Relaxed structures from a DFT study of OH adsorbed on Si-terminated NiSi2(111)

They can include metastable forms and reference structures, such as a clean host or a free molecule. Learned potentials proposed many of the starting structures, and made any amorphous part.

A slab (HNi36OSi72), relaxed in rev-vdW-DF2 with the first 54 atoms held:
110
Lattice="11.5344 0 0 -5.7672 9.9891 0 0 0 25" pbc="T T F"
Si 0 2.22 6
Si 3.845 2.22 6
Si 7.69 2.22 6
Si -1.922 5.55 6
Si 1.922 5.55 6
Si 5.767 5.55 6
Si -3.845 8.879 6
Si 0 8.879 6
Si 3.845 8.879 6
Ni 1.922 1.11 6.785
Ni 5.767 1.11 6.785
Ni 9.612 1.11 6.785
Ni 0 4.44 6.785
Ni 3.845 4.44 6.785
Ni 7.69 4.44 6.785
Ni -1.922 7.769 6.785
Ni 1.922 7.769 6.785
Ni 5.767 7.769 6.785
Si 0 0 7.57
Si 3.845 0 7.57
Si 7.69 0 7.57
Si -1.922 3.33 7.57
Si 1.922 3.33 7.57
Si 5.767 3.33 7.57
Si -3.845 6.659 7.57
Si 0 6.659 7.57
Si 3.845 6.659 7.57
Si 1.922 1.11 9.139
Si 5.767 1.11 9.139
Si 9.612 1.11 9.139
Si 0 4.44 9.139
Si 3.845 4.44 9.139
Si 7.69 4.44 9.139
Si -1.922 7.769 9.139
Si 1.922 7.769 9.139
Si 5.767 7.769 9.139
Ni 0 0 9.924
Ni 3.845 0 9.924
Ni 7.69 0 9.924
Ni -1.922 3.33 9.924
Ni 1.922 3.33 9.924
Ni 5.767 3.33 9.924
Ni -3.845 6.659 9.924
Ni 0 6.659 9.924
Ni 3.845 6.659 9.924
Si 0 2.22 10.709
Si 3.845 2.22 10.709
Si 7.69 2.22 10.709
Si -1.922 5.55 10.709
Si 1.922 5.55 10.709
Si 5.767 5.55 10.709
Si -3.845 8.879 10.709
Si 0 8.879 10.709
Si 3.845 8.879 10.709
Si -1.889 3.311 12.278
Si 1.956 3.309 12.272
Si 5.8 3.309 12.273
Si -3.811 6.641 12.273
Si 0.032 6.64 12.273
Si 3.878 6.64 12.266
Si -5.733 9.97 12.273
Si -1.889 9.969 12.277
Si 1.955 9.97 12.273
Ni 0.037 2.199 13.062
Ni 3.88 2.201 13.063
Ni 7.723 2.199 13.063
Ni -1.887 5.531 13.063
Ni 1.962 5.53 13.06
Ni 5.8 5.53 13.059
Ni -3.812 8.857 13.063
Ni 0.039 8.857 13.063
Ni 3.881 8.853 13.058
Si 9.65 1.088 13.838
Si 0.037 4.417 13.842
Si 7.729 4.417 13.841
Si 1.961 1.088 13.853
Si 5.804 1.087 13.854
Si 3.883 4.419 13.855
Si -1.884 7.748 13.853
Si 1.962 7.746 13.855
Si 5.804 7.746 13.854
Si 3.902 2.194 15.446
Si 1.976 5.515 15.438
Si 5.824 5.516 15.437
Si -3.795 8.842 15.445
Si 0.063 8.842 15.446
Si 3.901 8.847 15.435
Si 0.063 2.183 15.46
Si 7.74 2.183 15.461
Si -1.866 5.521 15.462
Ni 9.669 1.071 16.124
Ni 0.057 4.407 16.128
Ni 7.743 4.409 16.127
Ni 1.986 1.073 16.158
Ni 5.818 1.073 16.161
Ni 3.901 4.409 16.166
Ni -1.866 7.744 16.158
Ni 1.982 7.735 16.165
Ni 5.821 7.735 16.165
Si -1.867 3.275 16.94
Si 1.965 3.301 16.892
Si 5.835 3.302 16.893
Si -3.788 6.614 16.891
Si 0.054 6.613 16.892
Si 3.901 6.627 16.861
Si -5.722 9.965 16.893
Si -1.867 9.956 16.865
Si 1.99 9.966 16.894
O 9.656 3.196 18.601
H -1.889 4.045 19.078

A slab (HNi36OSi72), relaxed in rev-vdW-DF2 with the first 54 atoms held:
110
Lattice="11.5344 0 0 -5.7672 9.9891 0 0 0 25" pbc="T T F"
Si 0 2.22 6
Si 3.845 2.22 6
Si 7.69 2.22 6
Si -1.922 5.55 6
Si 1.922 5.55 6
Si 5.767 5.55 6
Si -3.845 8.879 6
Si 0 8.879 6
Si 3.845 8.879 6
Ni 1.922 1.11 6.785
Ni 5.767 1.11 6.785
Ni 9.612 1.11 6.785
Ni 0 4.44 6.785
Ni 3.845 4.44 6.785
Ni 7.69 4.44 6.785
Ni -1.922 7.769 6.785
Ni 1.922 7.769 6.785
Ni 5.767 7.769 6.785
Si 0 0 7.57
Si 3.845 0 7.57
Si 7.69 0 7.57
Si -1.922 3.33 7.57
Si 1.922 3.33 7.57
Si 5.767 3.33 7.57
Si -3.845 6.659 7.57
Si 0 6.659 7.57
Si 3.845 6.659 7.57
Si 1.922 1.11 9.139
Si 5.767 1.11 9.139
Si 9.612 1.11 9.139
Si 0 4.44 9.139
Si 3.845 4.44 9.139
Si 7.69 4.44 9.139
Si -1.922 7.769 9.139
Si 1.922 7.769 9.139
Si 5.767 7.769 9.139
Ni 0 0 9.924
Ni 3.845 0 9.924
Ni 7.69 0 9.924
Ni -1.922 3.33 9.924
Ni 1.922 3.33 9.924
Ni 5.767 3.33 9.924
Ni -3.845 6.659 9.924
Ni 0 6.659 9.924
Ni 3.845 6.659 9.924
Si 0 2.22 10.709
Si 3.845 2.22 10.709
Si 7.69 2.22 10.709
Si -1.922 5.55 10.709
Si 1.922 5.55 10.709
Si 5.767 5.55 10.709
Si -3.845 8.879 10.709
Si 0 8.879 10.709
Si 3.845 8.879 10.709
Si -1.889 3.311 12.273
Si 1.957 3.311 12.273
Si 5.801 3.31 12.277
Si -3.812 6.639 12.273
Si 0.033 6.64 12.278
Si 3.878 6.639 12.272
Si -5.734 9.969 12.266
Si -1.888 9.971 12.273
Si 1.955 9.969 12.273
Ni 0.036 2.194 13.058
Ni 3.878 2.198 13.063
Ni 7.728 2.197 13.062
Ni -1.889 5.528 13.063
Ni 1.96 5.528 13.062
Ni 5.803 5.531 13.063
Ni -3.812 8.86 13.059
Ni 0.036 8.861 13.063
Ni 3.884 8.86 13.06
Si 0.038 4.418 13.838
Si -1.883 7.747 13.841
Si 1.959 7.746 13.842
Si 1.959 1.087 13.854
Si 5.805 1.089 13.853
Si 9.652 1.087 13.855
Si 3.883 4.417 13.852
Si 7.727 4.417 13.854
Si 5.806 7.748 13.855
Si 0.056 2.188 15.435
Si 3.895 2.183 15.445
Si 7.753 2.183 15.446
Si 5.824 5.524 15.446
Si -3.788 8.846 15.437
Si 3.898 8.845 15.437
Si -1.872 5.513 15.462
Si 1.986 5.512 15.459
Si 0.056 8.85 15.462
Ni 0.057 4.4 16.123
Ni -1.869 7.739 16.127
Ni 1.979 7.736 16.128
Ni 1.976 1.076 16.165
Ni 5.824 1.085 16.158
Ni 9.672 1.075 16.165
Ni 3.909 4.402 16.158
Ni 7.741 4.403 16.16
Ni 5.823 7.739 16.166
Si -1.855 3.306 16.894
Si 1.968 3.306 16.893
Si 5.824 3.297 16.866
Si -3.777 6.631 16.893
Si 0.057 6.604 16.941
Si 3.888 6.631 16.892
Si -1.865 9.944 16.892
Si 1.977 9.943 16.892
Si -5.711 9.956 16.862
O 0.044 6.524 18.602
H 0.055 7.375 19.076
